Relaxed structures: P-6c2 BaTiSi3O9(0001) on I4/mmm Ba2ZnN2(110)

4 cells of BaTiSi3O9(0001) on 4 of Ba2ZnN2(110), with [10-10] along [1-10]; the film is strained by +2.1% and −2.6% in the plane and +0.3% along its normal. The learned potential PET-MAD placed the film on the substrate, for up to three pairs of terminations. DFT then relaxed up to 6 Å on each side of the interface, with the rest of the substrate held and the rest of the film rigid, and the same atoms of each slab alone.

The interface (80 Ba, 64 N, 144 O, 48 Si, 16 Ti and 32 Zn atoms), relaxed in r2SCAN+rVV10:
384
Lattice="-11.726 0 0 0 -12.9142 0 0 0 56" pbc="T T F"
Ba -5.863 -10.822 7.304
Ba 0 -10.822 7.304
Ba -8.793 -8.548 7.304
Ba -2.93 -8.548 7.304
Zn -5.873 -6.461 7.331
Zn -0.01 -6.461 7.331
Ba -8.794 -4.365 7.304
Ba -2.931 -4.365 7.304
Ba -11.725 -2.091 7.304
Ba -5.862 -2.091 7.304
Zn -8.805 -0.004 7.331
Zn -2.941 -0.004 7.331
N -8.799 -11.103 7.444
N -2.936 -11.103 7.444
N -5.887 -8.277 7.447
N -0.024 -8.277 7.447
N -5.868 -4.646 7.444
N -0.005 -4.646 7.444
N -8.818 -1.82 7.447
N -2.955 -1.82 7.447
N -5.869 -11.095 10.121
N -0.006 -11.095 10.121
N -8.805 -8.276 10.122
N -2.942 -8.276 10.122
Zn -8.8 -6.457 10.127
Zn -2.937 -6.457 10.127
N -8.801 -4.638 10.121
N -2.938 -4.638 10.121
N -5.874 -1.819 10.122
N -0.011 -1.819 10.122
Zn -5.868 0 10.127
Zn -0.005 0 10.127
Ba -8.796 -10.912 10.216
Ba -2.933 -10.912 10.216
Ba -5.866 -8.456 10.218
Ba -0.003 -8.456 10.218
Ba -5.864 -4.455 10.216
Ba -0.002 -4.455 10.216
Ba -8.797 -1.998 10.218
Ba -2.934 -1.998 10.218
N -8.794 -11.09 13.134
N -2.931 -11.09 13.134
Ba -5.863 -10.908 13.134
Ba 0 -10.908 13.134
Ba -8.794 -8.463 13.134
Ba -2.931 -8.463 13.134
N -5.863 -8.281 13.134
N 0 -8.281 13.134
Zn -5.863 -6.457 13.134
Zn 0 -6.457 13.134
N -5.863 -4.633 13.134
N 0 -4.633 13.134
Ba -8.794 -4.451 13.134
Ba -2.931 -4.451 13.134
Ba -5.863 -2.006 13.134
Ba 0 -2.006 13.134
N -8.794 -1.824 13.134
N -2.931 -1.824 13.134
Zn -8.794 0 13.134
Zn -2.931 0 13.134
N -5.863 -11.09 16.066
N 0 -11.09 16.066
Ba -8.794 -10.908 16.066
Ba -2.931 -10.908 16.066
Ba -5.863 -8.463 16.066
Ba 0 -8.463 16.066
N -8.794 -8.281 16.066
N -2.931 -8.281 16.066
Zn -8.794 -6.457 16.066
Zn -2.931 -6.457 16.066
N -8.794 -4.633 16.066
N -2.931 -4.633 16.066
Ba -5.863 -4.451 16.066
Ba 0 -4.451 16.066
Ba -8.794 -2.006 16.066
Ba -2.931 -2.006 16.066
N -5.863 -1.824 16.066
N 0 -1.824 16.066
Zn -5.863 0 16.066
Zn 0 0 16.066
N -8.794 -11.09 18.998
N -2.931 -11.09 18.998
Ba -5.863 -10.908 18.998
Ba 0 -10.908 18.998
Ba -8.794 -8.463 18.998
Ba -2.931 -8.463 18.998
N -5.863 -8.281 18.998
N 0 -8.281 18.998
Zn -5.863 -6.457 18.998
Zn 0 -6.457 18.998
N -5.863 -4.633 18.998
N 0 -4.633 18.998
Ba -8.794 -4.451 18.998
Ba -2.931 -4.451 18.998
Ba -5.863 -2.006 18.998
Ba 0 -2.006 18.998
N -8.794 -1.824 18.998
N -2.931 -1.824 18.998
Zn -8.794 0 18.998
Zn -2.931 0 18.998
N -5.863 -11.09 21.929
N 0 -11.09 21.929
Ba -8.794 -10.908 21.929
Ba -2.931 -10.908 21.929
Ba -5.863 -8.463 21.929
Ba 0 -8.463 21.929
N -8.794 -8.281 21.929
N -2.931 -8.281 21.929
Zn -8.794 -6.457 21.929
Zn -2.931 -6.457 21.929
N -8.794 -4.633 21.929
N -2.931 -4.633 21.929
Ba -5.863 -4.451 21.929
Ba 0 -4.451 21.929
Ba -8.794 -2.006 21.929
Ba -2.931 -2.006 21.929
N -5.863 -1.824 21.929
N 0 -1.824 21.929
Zn -5.863 0 21.929
Zn 0 0 21.929
N -11.576 -4.671 24.613
Ba -2.812 -4.424 24.734
N -2.887 -1.703 24.733
Zn -2.935 -12.815 24.806
N -8.747 -11.182 24.832
Ba -0.046 -10.927 24.826
Ba -8.774 -8.453 24.848
Ba -2.991 -8.402 24.821
Ba -8.823 -4.503 24.826
Ba -5.902 -2.03 24.8
N -2.987 -11 24.95
Ba -5.84 -10.905 24.948
N -5.836 -8.307 24.921
Zn -11.723 -6.455 24.855
Zn -8.805 -0.086 24.902
N -0.123 -8.277 24.973
Zn -5.875 -6.486 24.965
N -5.958 -4.669 24.974
N -8.857 -1.909 24.988
Ba -11.648 -2.123 25.08
N -2.813 -5.024 27.174
N -5.944 -1.698 27.403
N -0.008 -10.99 27.543
N -8.755 -8.263 27.522
Ba -2.93 -1.95 27.478
Ba -8.854 -10.832 27.562
Ba -0.234 -8.394 27.669
Zn -11.724 -12.794 27.829
Ba -5.471 -4.366 27.777
Zn -5.85 -12.858 27.852
Ba -2.883 -11.081 27.886
Zn -3.11 -6.693 27.852
Ba -8.485 -1.931 28.066
N -5.842 -11.062 28.209
Ba -5.959 -8.437 28.187
N -0.119 -1.679 28.17
Zn -9.212 -6.726 28.283
N -3.056 -8.58 28.51
Ba -1.014 -4.427 28.99
N -10.122 -5.527 29.312
O -7.661 -4.039 29.426
O -4.519 -6.562 29.474
O -3.452 -0.424 29.493
O -9.317 -12.443 29.607
O -3.56 -3.191 29.71
O -1.528 -6.766 29.828
Ti -3.065 -7.689 30.214
Ti -8.981 -4.666 30.48
Ti -3.532 -1.711 30.723
Ba -11.339 -1.404 30.726
Ba -5.205 -11.377 30.87
Ti -9.307 -11.463 31.029
Ba -11.241 -7.585 31.14
Ba -5.256 -4.913 31.2
O -9.174 -9.626 31.538
O -5.006 -8.853 31.521
O -1.967 -8.856 31.515
O -9.262 -2.97 31.536
O -7.846 -5.616 31.672
O -1.876 -2.291 31.653
O -5.137 -2.245 31.661
O -10.827 -11.978 31.9
O -7.765 -11.975 31.873
O -10.654 -5.255 31.923
O -3.439 -6.582 31.989
O -3.565 -0.189 32.095
Si -5.616 -8.476 32.949
O -3.012 -10.754 33.038
Si -1.981 -9.485 32.982
Si -8.583 -9.177 33.015
O -2.931 -4.273 33.04
Si -8.68 -2.672 33.015
O -6.985 -9.449 33.142
O -8.876 -7.57 33.071
O -6.237 -6.941 33.108
Si -7.779 -6.358 33.092
Si -1.894 -3.024 33.093
Si -5.722 -1.995 33.129
O -0.424 -10.086 33.218
O -1.069 -6.121 33.193
Si -2.712 -5.918 33.219
Si -11.495 -5.08 33.247
O -7.066 -2.961 33.189
O -8.856 -1.041 33.181
Si -7.728 -12.805 33.265
O -1.191 -12.632 33.259
Si -2.82 -12.368 33.271
Si -11.643 -11.623 33.273
O -6.208 -0.447 33.325
O -0.37 -3.562 33.376
O -9.432 -9.74 34.264
O -4.78 -8.761 34.316
O -2.111 -8.556 34.298
O -9.471 -3.249 34.296
O -7.932 -5.473 34.416
O -4.808 -2.391 34.383
O -2.132 -2.073 34.358
O -10.752 -12.051 34.524
O -7.896 -11.902 34.549
O -3.447 -6.238 34.623
O -10.742 -5.603 34.572
O -3.512 -12.69 34.684
Ti -9.351 -11.187 35.561
Ba -5.479 -11.186 35.562
Ba -11.342 -7.958 35.562
Ti -3.488 -7.958 35.561
Ti -9.351 -4.73 35.561
Ba -5.479 -4.729 35.562
Ba -11.342 -1.5 35.562
Ti -3.488 -1.501 35.561
O -9.397 -12.762 36.672
O -7.913 -10.485 36.663
O -10.742 -10.357 36.676
O -3.534 -9.534 36.672
O -2.05 -7.257 36.663
O -4.879 -7.128 36.676
O -9.397 -6.305 36.672
O -7.913 -4.028 36.663
O -10.742 -3.899 36.676
O -3.534 -3.076 36.672
O -2.05 -0.8 36.663
O -4.879 -0.671 36.676
Si -1.924 -12.863 38.014
O -0.387 -12.259 38.016
O -2.992 -11.643 38.016
Si -11.562 -10.711 38.016
Si -2.794 -10.024 38.015
O -1.172 -9.734 38.014
Si -7.787 -9.635 38.014
O -6.25 -9.031 38.016
O -8.855 -8.414 38.016
Si -5.699 -7.482 38.016
Si -8.657 -6.795 38.015
O -7.035 -6.505 38.014
Si -1.924 -6.406 38.014
O -0.387 -5.803 38.016
O -2.992 -5.186 38.016
Si -11.562 -4.254 38.016
Si -2.794 -3.567 38.015
O -1.172 -3.277 38.014
Si -7.787 -3.178 38.014
O -6.25 -2.574 38.016
O -8.855 -1.957 38.016
Si -5.699 -1.025 38.016
Si -8.657 -0.338 38.015
O -7.035 -0.048 38.014
O -9.399 -12.761 39.357
O -7.911 -10.486 39.366
O -10.743 -10.354 39.356
O -3.536 -9.533 39.357
O -2.048 -7.258 39.366
O -4.88 -7.126 39.356
O -9.399 -6.304 39.357
O -7.911 -4.029 39.366
O -10.743 -3.897 39.356
O -3.536 -3.076 39.357
O -2.048 -0.801 39.366
O -4.88 -0.668 39.356
Ti -9.349 -11.185 40.469
Ba -5.479 -11.182 40.472
Ba -11.342 -7.954 40.472
Ti -3.486 -7.957 40.469
Ti -9.349 -4.728 40.469
Ba -5.479 -4.725 40.472
Ba -11.342 -1.497 40.472
Ti -3.486 -1.5 40.469
O -3.537 -12.836 41.58
O -10.735 -12.014 41.586
O -7.915 -11.894 41.569
O -9.4 -9.607 41.58
O -4.872 -8.785 41.586
O -2.052 -8.665 41.569
O -3.537 -6.378 41.58
O -10.735 -5.556 41.586
O -7.915 -5.436 41.569
O -9.4 -3.15 41.58
O -4.872 -2.328 41.586
O -2.052 -2.208 41.569
Si -7.794 -12.741 42.923
O -1.173 -12.633 42.919
Si -2.797 -12.345 42.923
Si -11.561 -11.662 42.922
O -3.006 -10.727 42.924
O -0.391 -10.118 42.923
Si -1.931 -9.512 42.923
O -7.036 -9.404 42.919
Si -8.66 -9.116 42.923
Si -5.698 -8.434 42.922
O -8.869 -7.498 42.924
O -6.254 -6.889 42.923
Si -7.794 -6.284 42.923
O -1.173 -6.176 42.919
Si -2.797 -5.887 42.923
Si -11.561 -5.205 42.922
O -3.006 -4.27 42.924
O -0.391 -3.66 42.923
Si -1.931 -3.055 42.923
O -7.036 -2.947 42.919
Si -8.66 -2.659 42.923
Si -5.698 -1.976 42.922
O -8.869 -1.041 42.924
O -6.254 -0.432 42.923
O -10.73 -12.099 44.242
O -9.474 -9.675 44.179
O -4.842 -8.88 44.208
O -1.993 -8.591 44.239
O -10.73 -5.641 44.242
O -9.474 -3.218 44.179
O -4.842 -2.423 44.208
O -1.993 -2.133 44.239
O -3.542 -12.844 44.28
O -7.909 -11.856 44.283
O -3.542 -6.387 44.28
O -7.909 -5.399 44.283
Ti -3.554 -8.028 45.232
Ti -3.554 -1.571 45.232
Ti -9.404 -11.221 45.388
Ba -11.192 -8.019 45.351
Ti -9.404 -4.764 45.388
Ba -11.192 -1.562 45.351
Ba -5.709 -11.307 45.86
Ba -5.709 -4.85 45.86
O -11.259 -10.501 46.264
O -3.283 -9.664 46.269
O -11.259 -4.044 46.264
O -3.283 -3.207 46.269
O -4.928 -7.533 46.432
O -4.928 -1.075 46.432
O -8.616 -9.998 46.515
O -8.616 -3.541 46.515
O -8.906 -12.71 46.609
O -8.906 -6.253 46.609
O -2.13 -7.04 46.683
O -2.13 -0.582 46.683
Si -1.94 -12.323 47.667
Si -1.94 -5.866 47.667
Si -11.594 -10.398 47.832
Si -2.915 -9.654 47.828
O -6.544 -9.455 47.84
Si -5.56 -8.173 47.806
Si -11.594 -3.941 47.832
Si -2.915 -3.197 47.828
O -6.544 -2.998 47.84
Si -5.56 -1.716 47.806
Si -8.546 -9.776 48.136
O -1.278 -9.462 48.109
Si -8.125 -6.521 48.06
Si -8.546 -3.319 48.136
O -1.278 -3.005 48.109
Si -8.125 -0.064 48.06
O -0.5 -11.934 48.227
O -3.096 -11.328 48.159
O -6.459 -6.809 48.181
O -0.5 -5.477 48.227
O -3.096 -4.871 48.159
O -6.459 -0.352 48.181
O -8.66 -8.058 48.504
O -8.66 -1.601 48.504
O -10.265 -9.954 48.602
O -4.072 -8.726 48.554
O -10.265 -3.497 48.602
O -4.072 -2.269 48.554
O -8.175 -11.411 48.689
O -8.175 -4.954 48.689

The strained slab of P-6c2 BaTiSi3O9(0001) alone (16 Ba, 144 O, 48 Si and 16 Ti atoms), relaxed in r2SCAN+rVV10:
224
Lattice="-11.726 0 0 0 -12.9142 0 0 0 33.6" pbc="T T F"
O -9.595 -11.16 7.135
O -9.595 -4.701 7.135
O -2.27 -7.82 7.187
O -2.27 -1.361 7.187
O -4.908 -6.969 7.452
O -4.909 -0.513 7.452
Ba -0.128 -7.991 8.214
Ba -0.128 -1.534 8.213
Ti -3.591 -7.69 8.339
Ti -3.591 -1.233 8.339
Ba -5.492 -11.32 8.417
Ba -5.492 -4.862 8.417
Ti -9.484 -11.217 8.777
Ti -9.485 -4.759 8.777
O -3.403 -12.609 9.491
O -11.013 -12.071 9.498
O -7.882 -11.963 9.46
O -9.433 -9.502 9.518
O -4.862 -8.879 9.473
O -3.403 -6.151 9.49
O -11.013 -5.613 9.498
O -7.883 -5.506 9.459
O -9.433 -3.045 9.519
O -4.862 -2.422 9.474
O -2.089 -8.634 9.636
O -2.088 -2.178 9.634
O -7.059 -9.395 10.827
Si -5.66 -8.485 10.804
O -6.2 -6.909 10.813
O -7.059 -2.938 10.828
Si -5.66 -2.028 10.804
O -6.2 -0.452 10.814
Si -7.715 -12.744 10.882
Si -8.666 -9.063 10.888
O -8.834 -7.452 10.932
Si -7.716 -6.286 10.882
Si -8.666 -2.605 10.888
O -8.834 -0.994 10.932
Si -2.825 -12.291 10.952
Si -11.652 -11.684 10.951
O -0.408 -10.127 10.955
Si -1.943 -9.47 10.964
Si -2.825 -5.834 10.952
Si -11.652 -5.227 10.951
O -0.408 -3.67 10.957
Si -1.942 -3.013 10.964
O -1.229 -12.648 11.1
O -3.001 -10.688 11.107
O -1.229 -6.191 11.099
O -3 -4.231 11.107
O -3.653 -12.88 12.19
O -10.675 -12.03 12.175
O -7.866 -11.842 12.192
O -9.403 -9.603 12.21
O -4.88 -8.81 12.181
O -3.653 -6.424 12.189
O -10.675 -5.574 12.175
O -7.866 -5.384 12.192
O -9.403 -3.146 12.21
O -4.88 -2.353 12.182
O -2.011 -8.622 12.323
O -2.011 -2.164 12.322
Ti -9.357 -11.183 13.332
Ba -5.485 -11.183 13.333
Ba -11.348 -7.954 13.333
Ti -3.494 -7.955 13.332
Ti -9.357 -4.726 13.332
Ba -5.485 -4.725 13.333
Ba -11.348 -1.497 13.333
Ti -3.494 -1.498 13.332
O -9.403 -12.758 14.444
O -7.919 -10.481 14.434
O -10.748 -10.353 14.447
O -3.54 -9.53 14.444
O -2.056 -7.253 14.434
O -4.885 -7.124 14.447
O -9.403 -6.301 14.444
O -7.919 -4.024 14.434
O -10.748 -3.896 14.447
O -3.54 -3.073 14.444
O -2.056 -0.796 14.434
O -4.885 -0.667 14.447
Si -1.93 -12.859 15.786
O -0.393 -12.256 15.787
O -2.998 -11.639 15.787
Si -11.568 -10.707 15.787
Si -2.8 -10.02 15.787
O -1.178 -9.73 15.785
Si -7.793 -9.631 15.786
O -6.256 -9.027 15.787
O -8.861 -8.411 15.787
Si -5.705 -7.479 15.787
Si -8.663 -6.792 15.787
O -7.041 -6.502 15.785
Si -1.93 -6.402 15.786
O -0.393 -5.799 15.787
O -2.998 -5.182 15.787
Si -11.568 -4.25 15.787
Si -2.8 -3.563 15.787
O -1.178 -3.273 15.785
Si -7.793 -3.174 15.786
O -6.256 -2.57 15.787
O -8.861 -1.954 15.787
Si -5.705 -1.022 15.787
Si -8.663 -0.335 15.787
O -7.041 -0.044 15.785
O -9.405 -12.758 17.128
O -7.917 -10.483 17.137
O -10.749 -10.35 17.128
O -3.542 -9.529 17.128
O -2.054 -7.254 17.137
O -4.886 -7.122 17.128
O -9.405 -6.301 17.128
O -7.917 -4.026 17.137
O -10.749 -3.893 17.128
O -3.542 -3.072 17.128
O -2.054 -0.797 17.137
O -4.886 -0.665 17.128
Ti -9.355 -11.181 18.24
Ba -5.485 -11.179 18.243
Ba -11.348 -7.95 18.243
Ti -3.491 -7.953 18.24
Ti -9.355 -4.724 18.24
Ba -5.485 -4.722 18.243
Ba -11.348 -1.493 18.243
Ti -3.491 -1.496 18.24
O -7.921 -11.89 19.34
O -2.058 -8.661 19.34
O -7.921 -5.433 19.34
O -2.058 -2.204 19.34
O -3.543 -12.832 19.351
O -10.741 -12.01 19.357
O -9.406 -9.603 19.351
O -4.878 -8.781 19.357
O -3.543 -6.375 19.351
O -10.741 -5.553 19.357
O -9.406 -3.146 19.351
O -4.878 -2.324 19.357
Si -7.8 -12.737 20.694
O -1.179 -12.629 20.691
Si -2.803 -12.341 20.694
Si -11.567 -11.658 20.694
O -3.012 -10.723 20.695
O -0.397 -10.114 20.694
Si -1.937 -9.509 20.694
O -7.042 -9.4 20.691
Si -8.666 -9.112 20.694
Si -5.704 -8.43 20.694
O -8.875 -7.495 20.695
O -6.26 -6.885 20.694
Si -7.8 -6.28 20.694
O -1.179 -6.172 20.691
Si -2.803 -5.884 20.694
Si -11.567 -5.201 20.694
O -3.012 -4.266 20.695
O -0.397 -3.657 20.694
Si -1.937 -3.051 20.694
O -7.042 -2.943 20.691
Si -8.666 -2.655 20.694
Si -5.704 -1.973 20.694
O -8.875 -1.038 20.695
O -6.26 -0.428 20.694
O -10.736 -12.095 22.014
O -9.48 -9.672 21.951
O -4.848 -8.876 21.979
O -1.999 -8.587 22.011
O -10.736 -5.638 22.014
O -9.48 -3.215 21.951
O -4.848 -2.419 21.979
O -1.999 -2.13 22.011
O -3.548 -12.84 22.051
O -7.915 -11.853 22.054
O -3.548 -6.383 22.051
O -7.915 -5.396 22.054
Ti -3.56 -8.024 23.003
Ti -3.56 -1.567 23.003
Ba -11.198 -8.015 23.122
Ba -11.198 -1.558 23.122
Ti -9.41 -11.217 23.159
Ti -9.41 -4.76 23.159
Ba -5.715 -11.304 23.631
Ba -5.715 -4.847 23.631
O -11.265 -10.497 24.035
O -3.288 -9.66 24.04
O -11.265 -4.04 24.035
O -3.288 -3.203 24.04
O -4.934 -7.529 24.203
O -4.934 -1.072 24.203
O -8.622 -9.995 24.286
O -8.622 -3.538 24.286
O -8.912 -12.707 24.38
O -8.912 -6.25 24.38
O -2.136 -7.036 24.454
O -2.136 -0.579 24.454
Si -1.946 -12.32 25.438
Si -1.946 -5.863 25.438
Si -11.6 -10.394 25.603
Si -2.921 -9.65 25.599
O -6.55 -9.451 25.611
Si -5.566 -8.17 25.576
Si -11.6 -3.937 25.603
Si -2.921 -3.193 25.599
O -6.55 -2.994 25.611
Si -5.566 -1.713 25.576
Si -8.131 -6.518 25.831
Si -8.131 -0.061 25.831
O -3.102 -11.325 25.93
Si -8.552 -9.772 25.908
O -1.284 -9.459 25.88
O -3.102 -4.868 25.93
Si -8.552 -3.315 25.908
O -1.284 -3.002 25.88
O -0.506 -11.93 25.998
O -6.465 -6.805 25.952
O -0.506 -5.473 25.998
O -6.465 -0.348 25.952
O -4.077 -8.722 26.325
O -8.666 -8.054 26.275
O -4.077 -2.265 26.325
O -8.666 -1.597 26.275
O -10.271 -9.95 26.373
O -10.271 -3.493 26.373
O -8.181 -11.407 26.46
O -8.181 -4.95 26.46
